Relaxed structures from a DFT study of these cases, among others:
- the reaction Ga(CH3)2* + F* + CH4(g) → Ga(CH3)3* + HF(g) at a top Ga atom (originally bonded to 6 F) on GaF3(01-12) at its sixfold site
- the reaction Ga(CH3)3* → Ga vacancy + Ga(CH3)3(g) at a top Ga atom (originally bonded to 6 F) on GaF3(01-12) at its sixfold site
- the reaction Ga* + 3 F* → Ga vacancy + GaF3(g) at a top Ga atom (originally bonded to 6 F) on GaF3(01-12) at its sixfold site
- the reaction Ga* + 3 F* + 3 CH4(g) → Ga vacancy + Ga(CH3)3(g) + 3 HF(g) at a top Ga atom (originally bonded to 6 F) on GaF3(01-12) at its sixfold site
- the vacancy left by removing a top Ga atom (originally bonded to 6 F) and 3 F on GaF3(01-12) at its sixfold site
- the etch reaction GaF3(s) + 3 CH4(g) → Ga(CH3)3(g) + 3 HF(g) of bulk GaF3 (R-3c)
- gaseous Ga(CH3)3
- the reaction Ga(CH3)2* + F* + Al(CH3)3(g) → Ga(CH3)3* + AlF(CH3)2(g) at a top Ga atom (originally bonded to 6 F) on GaF3(01-12) at its sixfold site

They can include metastable forms and reference structures, such as a clean host or a free molecule. Learned potentials proposed many of the starting structures, and made any amorphous part.

A slab (C3F141Ga48H9), relaxed in r2SCAN+rVV10 with the first 56 atoms held:
201
Lattice="14.2072 0 0 0.9766 14.1736 0 0 0 30" pbc="T T F"
F 6.819 0.623 6
F 13.922 0.623 6
F 3.511 4.167 6.001
F 10.614 4.166 6
F 7.306 7.71 6
F 14.411 7.71 6
F 3.999 11.253 6
F 11.103 11.253 6
F 2.131 0.551 7.268
F 9.235 0.551 7.268
F 4.355 1.89 7.332
F 11.459 1.89 7.331
F 5.927 4.095 7.269
F 13.031 4.095 7.268
F 1.047 5.433 7.332
F 8.151 5.433 7.331
F 2.62 7.638 7.269
F 9.723 7.638 7.268
F 4.843 8.977 7.332
F 11.947 8.977 7.331
F 6.415 11.182 7.269
F 13.519 11.181 7.269
F 1.536 12.52 7.332
F 8.639 12.52 7.331
Ga 0.254 0.226 7.605
Ga 7.357 0.226 7.605
Ga 4.05 3.77 7.606
Ga 11.153 3.77 7.605
Ga 0.742 7.313 7.606
Ga 7.846 7.313 7.605
Ga 4.538 10.857 7.606
Ga 11.642 10.857 7.605
Ga 3.792 0.278 8.02
Ga 10.896 0.278 8.02
Ga 0.484 3.821 8.02
Ga 7.588 3.821 8.02
Ga 4.28 7.365 8.02
Ga 11.384 7.365 8.02
Ga 0.973 10.908 8.02
Ga 8.076 10.908 8.02
F 7.137 2.047 8.249
F 14.241 2.047 8.249
F 2.252 3.317 8.225
F 9.355 3.317 8.225
F 3.829 5.591 8.25
F 10.933 5.591 8.249
F 6.048 6.86 8.226
F 13.151 6.86 8.225
F 7.626 9.134 8.249
F 14.729 9.134 8.25
F 2.74 10.403 8.226
F 9.844 10.403 8.225
F 4.318 12.678 8.249
F 11.421 12.678 8.249
F 6.536 13.947 8.225
F 13.639 13.947 8.225
F 11.688 3.444 9.458
F 4.534 3.45 9.488
F 1.26 6.975 9.453
F 8.376 6.998 9.466
F 5.058 10.545 9.465
F 12.174 10.533 9.465
F 1.749 14.076 9.471
F 8.869 14.07 9.457
F 3.415 0.86 9.716
F 10.535 0.883 9.711
F 7.219 4.431 9.701
F 14.316 4.439 9.705
F 3.914 7.923 9.734
F 11.011 7.978 9.708
F 7.716 11.509 9.711
F 14.807 11.527 9.705
F 8.145 2.234 10.842
F 9.575 4.436 10.825
F 6.262 7.973 10.823
F 5.776 0.873 10.853
F 12.885 0.886 10.875
F 1.003 2.246 10.881
F 2.455 4.438 10.925
F 4.786 5.753 10.864
F 11.913 5.798 10.869
F 13.351 7.971 10.854
F 1.477 9.335 10.866
F 8.619 9.322 10.902
F 2.953 11.531 10.871
F 10.073 11.518 10.853
F 5.303 12.866 10.892
F 12.416 12.878 10.879
Ga 0.483 0.466 11.223
Ga 7.584 0.471 11.203
Ga 11.362 4.017 11.199
Ga 0.951 7.553 11.186
Ga 8.031 7.551 11.224
Ga 4.764 11.083 11.233
Ga 11.868 11.101 11.213
Ga 4.277 4.008 11.281
Ga 4.036 0.467 11.485
Ga 11.137 0.479 11.479
Ga 0.706 4.029 11.462
Ga 7.827 4.009 11.459
Ga 4.53 7.531 11.541
Ga 11.599 7.564 11.476
Ga 1.216 11.112 11.462
Ga 8.322 11.103 11.476
F 2.219 0.05 11.842
F 9.335 0.055 11.829
F 3.724 2.283 11.845
F 10.847 2.309 11.841
F 6.042 3.535 11.789
F 13.105 3.609 11.82
F 7.54 5.831 11.832
F 9.797 7.145 11.825
F 4.212 9.399 11.824
F 6.522 10.672 11.823
F 13.618 10.687 11.824
F 8.044 12.936 11.831
F 14.603 5.861 11.854
F 2.647 7.181 11.857
F 11.345 9.393 11.855
F 0.925 12.93 11.864
F 0.116 1.089 13.009
F 7.22 1.114 12.97
F 11.024 4.675 12.971
F 7.614 8.177 13.013
F 14.714 8.208 12.986
F 4.423 11.716 13.01
F 11.532 11.73 12.997
F 3.963 4.567 13.081
F 4.563 0.143 13.249
F 11.689 0.142 13.237
F 1.166 3.69 13.232
F 8.48 3.651 13.169
F 4.974 7.178 13.21
F 1.765 10.726 13.22
F 8.924 10.776 13.209
F 12.146 7.243 13.254
F 6.389 4.558 14.246
F 10.006 8.158 14.331
F 6.88 11.859 14.277
F 9.616 1.067 14.433
F 13.91 11.549 14.449
F 2.465 0.976 14.514
F 4.908 2.425 14.503
F 11.993 2.461 14.472
F 13.378 4.626 14.532
F 8.627 6.037 14.459
F 1.691 6.068 14.481
F 9.239 13.118 14.482
Ga 0.865 7.627 14.643
F 12.45 9.502 14.585
F 1.995 13.041 14.603
Ga 0.67 0.685 14.699
Ga 7.805 0.725 14.655
Ga 11.565 4.245 14.657
Ga 8.2 7.839 14.695
Ga 12.09 11.33 14.688
Ga 5.104 11.363 14.684
Ga 4.553 4.238 14.83
Ga 8.075 4.244 14.99
F 5.589 9.706 14.952
Ga 8.57 11.377 15.038
Ga 4.322 0.701 15.109
Ga 11.39 0.695 15.083
Ga 0.983 4.146 15.091
Ga 11.688 7.779 15.091
Ga 1.541 11.223 15.054
F 2.73 3.619 15.228
F 9.925 3.795 15.347
F 1.538 9.111 15.332
F 3.364 10.952 15.347
F 13.233 0.233 15.395
F 6.185 0.258 15.385
F 7.65 2.391 15.404
F 11.334 5.918 15.414
F 8.195 9.539 15.416
F 10.44 10.929 15.383
F 11.976 13.006 15.442
F 0.44 2.35 15.482
F 13.545 7.323 15.514
F 4.888 13.017 15.469
H 4.669 6.452 15.802
F 6.935 7.398 15.925
C 4.63 5.487 16.311
H 4.079 8.68 16.452
F 7.721 4.726 16.646
F 0.73 4.922 16.639
F 3.958 1.239 16.73
F 11.042 1.261 16.695
F 11.253 8.281 16.704
F 0.995 11.371 16.699
F 8.16 11.896 16.657
H 5.562 5.247 16.837
H 3.756 5.403 16.952
C 4.41 8.618 17.484
Ga 5.966 7.502 17.648
H 4.646 9.624 17.834
H 3.618 8.213 18.115
H 7.903 6.087 18.393
C 7.224 6.77 18.896
H 7.784 7.597 19.339
H 6.699 6.244 19.693

A slab (C3F141Ga48H9), relaxed in r2SCAN+rVV10 with the first 56 atoms held:
201
Lattice="14.2072 0 0 0.9766 14.1736 0 0 0 30" pbc="T T F"
F 6.819 0.623 6
F 13.922 0.623 6
F 3.511 4.167 6.001
F 10.614 4.166 6
F 7.306 7.71 6
F 14.411 7.71 6
F 3.999 11.253 6
F 11.103 11.253 6
F 2.131 0.551 7.268
F 9.235 0.551 7.268
F 4.355 1.89 7.332
F 11.459 1.89 7.331
F 5.927 4.095 7.269
F 13.031 4.095 7.268
F 1.047 5.433 7.332
F 8.151 5.433 7.331
F 2.62 7.638 7.269
F 9.723 7.638 7.268
F 4.843 8.977 7.332
F 11.947 8.977 7.331
F 6.415 11.182 7.269
F 13.519 11.181 7.269
F 1.536 12.52 7.332
F 8.639 12.52 7.331
Ga 0.254 0.226 7.605
Ga 7.357 0.226 7.605
Ga 4.05 3.77 7.606
Ga 11.153 3.77 7.605
Ga 0.742 7.313 7.606
Ga 7.846 7.313 7.605
Ga 4.538 10.857 7.606
Ga 11.642 10.857 7.605
Ga 3.792 0.278 8.02
Ga 10.896 0.278 8.02
Ga 0.484 3.821 8.02
Ga 7.588 3.821 8.02
Ga 4.28 7.365 8.02
Ga 11.384 7.365 8.02
Ga 0.973 10.908 8.02
Ga 8.076 10.908 8.02
F 7.137 2.047 8.249
F 14.241 2.047 8.249
F 2.252 3.317 8.225
F 9.355 3.317 8.225
F 3.829 5.591 8.25
F 10.933 5.591 8.249
F 6.048 6.86 8.226
F 13.151 6.86 8.225
F 7.626 9.134 8.249
F 14.729 9.134 8.25
F 2.74 10.403 8.226
F 9.844 10.403 8.225
F 4.318 12.678 8.249
F 11.421 12.678 8.249
F 6.536 13.947 8.225
F 13.639 13.947 8.225
F 4.57 3.41 9.454
F 11.678 3.448 9.461
F 1.245 7.009 9.48
F 8.398 6.98 9.459
F 12.165 10.538 9.46
F 5.024 10.576 9.512
F 1.748 14.086 9.467
F 8.856 14.073 9.46
F 3.413 0.846 9.723
F 10.508 0.89 9.706
F 7.184 4.447 9.689
F 14.299 4.431 9.699
F 3.95 7.929 9.732
F 11.04 7.968 9.72
F 7.7 11.517 9.704
F 14.826 11.526 9.706
F 8.101 2.241 10.831
F 0.993 2.254 10.846
F 9.562 4.433 10.818
F 4.835 5.734 10.81
F 6.298 7.958 10.823
F 10.052 11.53 10.815
F 5.752 0.873 10.863
F 12.851 0.916 10.854
F 2.461 4.423 10.861
F 11.909 5.801 10.89
F 13.389 7.995 10.937
F 1.501 9.341 10.885
F 8.638 9.319 10.884
F 12.387 12.898 10.875
F 2.968 11.544 10.961
F 5.28 12.848 10.994
Ga 0.45 0.484 11.213
Ga 7.558 0.465 11.202
Ga 4.268 4.008 11.194
Ga 11.363 4.025 11.203
Ga 8.07 7.551 11.206
Ga 11.846 11.113 11.206
Ga 0.999 7.561 11.264
Ga 4.755 11.057 11.337
Ga 7.813 4.015 11.414
Ga 4.007 0.463 11.497
Ga 11.116 0.493 11.476
Ga 0.705 4.028 11.454
Ga 4.568 7.502 11.53
Ga 11.638 7.58 11.496
Ga 1.198 11.12 11.476
Ga 8.316 11.104 11.458
F 9.305 0.086 11.836
F 3.736 2.308 11.838
F 10.817 2.325 11.836
F 6.023 3.585 11.824
F 13.096 3.611 11.828
F 7.567 5.826 11.837
F 14.608 5.843 11.817
F 2.726 7.091 11.811
F 9.821 7.154 11.846
F 6.54 10.625 11.812
F 13.583 10.697 11.798
F 8.025 12.938 11.834
F 15.085 12.964 11.817
F 2.191 0.095 11.864
F 4.224 9.341 11.86
F 11.319 9.403 11.852
F 7.183 1.139 12.971
F 14.269 1.159 12.975
F 3.922 4.665 12.996
F 10.953 4.668 12.982
F 7.67 8.142 13.015
F 11.442 11.764 12.964
F 0.752 8.172 13.072
F 1.231 3.628 13.194
F 8.407 3.619 13.158
F 5.085 7.117 13.187
F 1.686 10.816 13.217
F 8.915 10.784 13.187
F 4.51 11.535 13.189
F 4.538 0.141 13.26
F 11.63 0.182 13.25
F 12.197 7.236 13.259
F 1.487 5.956 14.291
F 6.825 11.771 14.323
F 13.778 11.763 14.309
F 4.932 2.417 14.353
F 6.323 4.619 14.378
F 13.351 4.606 14.428
F 8.663 5.96 14.426
F 10.135 8.101 14.432
F 2.46 1.077 14.538
F 9.55 1.132 14.454
F 11.909 2.493 14.499
F 12.428 9.571 14.536
F 9.193 13.134 14.46
F 1.93 13.165 14.466
Ga 7.769 0.735 14.647
Ga 4.49 4.155 14.632
Ga 0.633 0.774 14.666
Ga 11.557 4.283 14.657
Ga 8.36 7.813 14.652
Ga 12.021 11.38 14.655
Ga 1.232 7.776 14.82
Ga 8.103 4.21 14.929
Ga 0.955 4.286 15.008
Ga 5.019 11.293 14.999
Ga 8.525 11.387 15.012
Ga 4.28 0.692 15.094
Ga 11.346 0.712 15.108
Ga 11.937 7.789 15.111
Ga 1.324 11.376 15.066
F 2.81 3.807 15.273
F 0.85 9.54 15.335
F 8.145 9.51 15.311
F 6.167 0.289 15.4
F 13.192 0.357 15.407
F 0.484 2.451 15.427
F 7.586 2.453 15.419
F 9.886 3.85 15.404
F 13.743 7.315 15.43
F 10.389 10.931 15.36
F 3.1 11.044 15.352
F 11.865 13.053 15.446
F 11.405 5.924 15.454
H 4.846 6.014 15.516
F 4.806 13.102 15.519
F 2.819 7.763 15.559
H 5.288 8.932 15.751
F 7.099 7.301 15.897
C 5.384 9.886 16.269
C 4.784 5.442 16.461
F 4.092 1.514 16.636
H 5.09 4.382 16.556
F 0.725 4.877 16.641
F 14.987 11.943 16.635
F 10.935 1.294 16.703
F 7.668 4.803 16.658
F 11.467 8.263 16.726
H 6.361 9.992 16.729
F 8.197 11.862 16.665
H 3.823 5.6 16.94
H 4.59 9.956 17.011
Ga 6.437 6.163 17.311
H 7.978 7.399 18.824
C 7.059 6.839 18.991
H 6.312 7.494 19.437
H 7.26 6.01 19.668

A slab (C3F141Ga48H9), relaxed in r2SCAN+rVV10 with the first 56 atoms held:
201
Lattice="14.2072 0 0 0.9766 14.1736 0 0 0 30" pbc="T T F"
F 6.819 0.623 6
F 13.922 0.623 6
F 3.511 4.167 6.001
F 10.614 4.166 6
F 7.306 7.71 6
F 14.411 7.71 6
F 3.999 11.253 6
F 11.103 11.253 6
F 2.131 0.551 7.268
F 9.235 0.551 7.268
F 4.355 1.89 7.332
F 11.459 1.89 7.331
F 5.927 4.095 7.269
F 13.031 4.095 7.268
F 1.047 5.433 7.332
F 8.151 5.433 7.331
F 2.62 7.638 7.269
F 9.723 7.638 7.268
F 4.843 8.977 7.332
F 11.947 8.977 7.331
F 6.415 11.182 7.269
F 13.519 11.181 7.269
F 1.536 12.52 7.332
F 8.639 12.52 7.331
Ga 0.254 0.226 7.605
Ga 7.357 0.226 7.605
Ga 4.05 3.77 7.606
Ga 11.153 3.77 7.605
Ga 0.742 7.313 7.606
Ga 7.846 7.313 7.605
Ga 4.538 10.857 7.606
Ga 11.642 10.857 7.605
Ga 3.792 0.278 8.02
Ga 10.896 0.278 8.02
Ga 0.484 3.821 8.02
Ga 7.588 3.821 8.02
Ga 4.28 7.365 8.02
Ga 11.384 7.365 8.02
Ga 0.973 10.908 8.02
Ga 8.076 10.908 8.02
F 7.137 2.047 8.249
F 14.241 2.047 8.249
F 2.252 3.317 8.225
F 9.355 3.317 8.225
F 3.829 5.591 8.25
F 10.933 5.591 8.249
F 6.048 6.86 8.226
F 13.151 6.86 8.225
F 7.626 9.134 8.249
F 14.729 9.134 8.25
F 2.74 10.403 8.226
F 9.844 10.403 8.225
F 4.318 12.678 8.249
F 11.421 12.678 8.249
F 6.536 13.947 8.225
F 13.639 13.947 8.225
F 4.561 3.428 9.463
F 11.681 3.45 9.462
F 1.25 7.011 9.48
F 8.388 6.988 9.465
F 12.162 10.535 9.462
F 5.04 10.554 9.483
F 1.748 14.084 9.466
F 8.854 14.064 9.459
F 3.414 0.852 9.72
F 10.511 0.885 9.707
F 7.218 4.43 9.703
F 14.31 4.434 9.702
F 3.944 7.939 9.728
F 11.039 7.968 9.719
F 7.688 11.509 9.704
F 14.807 11.522 9.704
F 8.124 2.226 10.841
F 9.573 4.432 10.836
F 4.839 5.748 10.846
F 6.291 7.964 10.846
F 10.042 11.514 10.818
F 5.754 0.861 10.859
F 12.856 0.907 10.852
F 1.003 2.254 10.851
F 2.467 4.428 10.872
F 11.919 5.801 10.882
F 13.39 8 10.93
F 1.499 9.342 10.893
F 8.617 9.311 10.905
F 2.951 11.538 10.901
F 12.387 12.886 10.875
F 5.28 12.853 10.957
Ga 0.455 0.486 11.213
Ga 7.563 0.46 11.202
Ga 4.276 4.004 11.221
Ga 11.37 4.022 11.209
Ga 8.066 7.534 11.223
Ga 11.84 11.107 11.207
Ga 0.991 7.56 11.261
Ga 4.741 11.07 11.266
Ga 4.009 0.467 11.497
Ga 11.119 0.487 11.476
Ga 0.714 4.03 11.46
Ga 7.831 3.995 11.455
Ga 4.555 7.517 11.517
Ga 11.639 7.572 11.495
Ga 1.19 11.123 11.47
Ga 8.303 11.099 11.457
F 9.31 0.06 11.827
F 3.732 2.297 11.847
F 10.828 2.316 11.836
F 6.032 3.544 11.788
F 13.108 3.609 11.826
F 0.407 5.85 11.828
F 7.556 5.817 11.84
F 2.723 7.107 11.819
F 9.823 7.146 11.845
F 4.217 9.367 11.847
F 11.319 9.397 11.849
F 6.511 10.644 11.812
F 13.582 10.695 11.807
F 8.02 12.927 11.836
F 15.089 12.96 11.817
F 2.195 0.076 11.852
F 7.179 1.108 12.969
F 14.28 1.156 12.976
F 3.938 4.628 13.005
F 11 4.677 12.983
F 7.666 8.117 13.043
F 11.422 11.753 12.967
F 0.75 8.18 13.076
F 4.415 11.602 13.096
F 11.65 0.155 13.239
F 8.45 3.61 13.182
F 1.214 3.653 13.209
F 5.04 7.228 13.218
F 1.705 10.828 13.216
F 8.887 10.776 13.194
F 4.533 0.141 13.265
F 12.225 7.247 13.252
F 6.36 4.548 14.228
F 1.524 5.988 14.339
F 6.757 11.652 14.319
F 13.767 11.773 14.296
F 9.556 1.05 14.416
F 8.708 5.95 14.411
F 10.155 8.141 14.372
F 2.457 1.04 14.515
F 4.909 2.432 14.498
F 11.92 2.477 14.464
F 13.363 4.596 14.517
F 12.427 9.582 14.532
F 9.142 13.091 14.496
F 1.928 13.158 14.459
Ga 7.758 0.713 14.65
Ga 0.632 0.778 14.674
Ga 4.531 4.225 14.697
Ga 11.555 4.271 14.673
Ga 8.409 7.756 14.664
Ga 12.005 11.381 14.658
Ga 1.189 7.786 14.828
H 5.422 8.893 14.758
Ga 4.942 11.294 14.84
Ga 8.075 4.199 14.996
Ga 0.995 4.274 15.042
H 4.704 6.392 15.027
Ga 8.512 11.345 15.018
Ga 1.298 11.403 15.049
Ga 4.271 0.686 15.112
Ga 11.346 0.713 15.089
Ga 11.918 7.792 15.103
F 2.81 3.741 15.261
F 8.154 9.471 15.312
F 0.833 9.568 15.316
F 6.139 0.241 15.382
F 13.194 0.34 15.398
F 7.616 2.376 15.421
F 9.909 3.826 15.401
F 11.393 5.945 15.429
F 10.37 10.936 15.38
F 3.105 11.075 15.391
F 0.488 2.441 15.451
F 13.725 7.33 15.462
F 4.834 13.016 15.496
F 11.866 13.043 15.451
F 2.767 7.882 15.623
C 5.273 9.493 15.663
C 4.676 5.82 15.973
F 7.18 7.29 15.962
H 4.296 9.401 16.142
H 6.148 9.717 16.273
H 5.579 5.359 16.4
H 3.74 5.783 16.521
F 7.542 4.725 16.597
F 14.999 11.938 16.639
F 3.968 1.279 16.725
F 10.944 1.292 16.684
F 0.803 4.909 16.664
F 11.427 8.306 16.698
F 8.03 11.749 16.654
Ga 5.45 7.57 16.766
C 5.495 7.91 18.66
H 6.275 8.64 18.871
H 4.531 8.302 18.985
H 5.707 6.981 19.186

A slab (C3F141Ga48H9), relaxed in r2SCAN+rVV10 with the first 56 atoms held:
201
Lattice="14.2072 0 0 0.9766 14.1736 0 0 0 30" pbc="T T F"
F 6.819 0.623 6
F 13.922 0.623 6
F 3.511 4.167 6.001
F 10.614 4.166 6
F 7.306 7.71 6
F 14.411 7.71 6
F 3.999 11.253 6
F 11.103 11.253 6
F 2.131 0.551 7.268
F 9.235 0.551 7.268
F 4.355 1.89 7.332
F 11.459 1.89 7.331
F 5.927 4.095 7.269
F 13.031 4.095 7.268
F 1.047 5.433 7.332
F 8.151 5.433 7.331
F 2.62 7.638 7.269
F 9.723 7.638 7.268
F 4.843 8.977 7.332
F 11.947 8.977 7.331
F 6.415 11.182 7.269
F 13.519 11.181 7.269
F 1.536 12.52 7.332
F 8.639 12.52 7.331
Ga 0.254 0.226 7.605
Ga 7.357 0.226 7.605
Ga 4.05 3.77 7.606
Ga 11.153 3.77 7.605
Ga 0.742 7.313 7.606
Ga 7.846 7.313 7.605
Ga 4.538 10.857 7.606
Ga 11.642 10.857 7.605
Ga 3.792 0.278 8.02
Ga 10.896 0.278 8.02
Ga 0.484 3.821 8.02
Ga 7.588 3.821 8.02
Ga 4.28 7.365 8.02
Ga 11.384 7.365 8.02
Ga 0.973 10.908 8.02
Ga 8.076 10.908 8.02
F 7.137 2.047 8.249
F 14.241 2.047 8.249
F 2.252 3.317 8.225
F 9.355 3.317 8.225
F 3.829 5.591 8.25
F 10.933 5.591 8.249
F 6.048 6.86 8.226
F 13.151 6.86 8.225
F 7.626 9.134 8.249
F 14.729 9.134 8.25
F 2.74 10.403 8.226
F 9.844 10.403 8.225
F 4.318 12.678 8.249
F 11.421 12.678 8.249
F 6.536 13.947 8.225
F 13.639 13.947 8.225
F 4.561 3.429 9.463
F 11.681 3.45 9.463
F 1.25 7.01 9.48
F 8.389 6.988 9.465
F 12.162 10.535 9.461
F 5.04 10.555 9.484
F 1.748 14.084 9.465
F 8.854 14.064 9.459
F 3.414 0.851 9.721
F 10.511 0.885 9.706
F 7.218 4.43 9.703
F 14.31 4.435 9.702
F 3.944 7.938 9.728
F 11.039 7.967 9.72
F 7.688 11.51 9.704
F 14.807 11.522 9.704
F 8.124 2.225 10.841
F 9.573 4.433 10.837
F 4.84 5.748 10.848
F 6.291 7.964 10.845
F 10.042 11.515 10.817
F 5.754 0.861 10.86
F 12.856 0.907 10.851
F 1.003 2.253 10.85
F 2.468 4.427 10.871
F 11.919 5.801 10.883
F 13.39 8 10.931
F 1.499 9.342 10.892
F 8.616 9.311 10.902
F 2.951 11.539 10.902
F 12.387 12.887 10.875
F 5.28 12.853 10.959
Ga 0.455 0.486 11.213
Ga 7.562 0.46 11.203
Ga 4.276 4.003 11.221
Ga 11.371 4.022 11.21
Ga 8.066 7.534 11.221
Ga 11.84 11.107 11.206
Ga 0.992 7.559 11.261
Ga 4.741 11.07 11.267
Ga 4.009 0.467 11.498
Ga 11.119 0.487 11.476
Ga 0.714 4.03 11.459
Ga 7.831 3.995 11.455
Ga 4.556 7.516 11.517
Ga 11.639 7.573 11.496
Ga 1.19 11.123 11.47
Ga 8.303 11.099 11.456
F 9.31 0.06 11.828
F 3.732 2.297 11.847
F 10.828 2.316 11.837
F 6.032 3.544 11.788
F 13.109 3.608 11.825
F 0.407 5.849 11.829
F 7.556 5.818 11.839
F 2.724 7.106 11.819
F 9.823 7.148 11.847
F 4.216 9.367 11.847
F 11.318 9.397 11.849
F 6.511 10.643 11.812
F 13.582 10.695 11.807
F 8.02 12.927 11.837
F 15.089 12.96 11.817
F 2.195 0.076 11.852
F 7.178 1.108 12.969
F 14.279 1.154 12.976
F 3.939 4.627 13.005
F 11.001 4.677 12.984
F 7.666 8.118 13.041
F 11.422 11.754 12.965
F 0.751 8.178 13.076
F 4.417 11.599 13.098
F 11.65 0.158 13.239
F 8.45 3.609 13.182
F 1.216 3.651 13.207
F 5.04 7.232 13.219
F 1.704 10.825 13.215
F 8.888 10.776 13.193
F 4.532 0.141 13.267
F 12.221 7.247 13.253
F 6.362 4.546 14.228
F 1.529 5.986 14.34
F 6.756 11.648 14.322
F 13.768 11.773 14.293
F 9.555 1.05 14.417
F 8.707 5.949 14.408
F 10.155 8.138 14.384
F 2.455 1.036 14.518
F 4.909 2.43 14.5
F 11.922 2.478 14.47
F 13.365 4.599 14.51
F 12.428 9.583 14.526
F 9.14 13.09 14.493
F 1.927 13.156 14.458
Ga 7.757 0.713 14.652
Ga 0.63 0.775 14.673
Ga 4.53 4.224 14.698
Ga 11.558 4.273 14.674
Ga 8.406 7.755 14.662
Ga 12.006 11.381 14.656
Ga 1.192 7.783 14.828
H 5.375 8.888 14.772
Ga 4.942 11.294 14.844
Ga 8.076 4.198 14.996
Ga 0.995 4.271 15.04
H 4.705 6.393 15.03
Ga 8.515 11.344 15.016
Ga 1.296 11.4 15.048
Ga 4.27 0.685 15.116
Ga 11.346 0.713 15.09
Ga 11.921 7.793 15.106
F 2.808 3.737 15.26
F 8.15 9.47 15.307
F 0.833 9.564 15.317
F 6.139 0.241 15.385
F 13.193 0.337 15.4
F 0.483 2.44 15.447
F 7.616 2.376 15.422
F 9.911 3.828 15.4
F 11.399 5.944 15.436
F 10.371 10.934 15.376
F 3.104 11.073 15.388
F 11.866 13.043 15.448
F 13.728 7.324 15.459
F 4.836 13.015 15.501
F 2.771 7.883 15.621
C 5.267 9.495 15.679
C 4.675 5.816 15.973
F 7.173 7.29 15.956
H 4.304 9.43 16.189
H 6.164 9.71 16.26
H 5.58 5.36 16.403
H 3.74 5.781 16.522
F 7.547 4.727 16.596
F 14.997 11.936 16.637
F 3.964 1.278 16.728
F 10.942 1.288 16.686
F 0.805 4.901 16.663
F 11.441 8.321 16.7
F 8.039 11.748 16.654
Ga 5.446 7.571 16.767
C 5.5 7.87 18.668
H 6.06 8.78 18.88
H 5.99 7.018 19.138
H 4.486 7.965 19.054
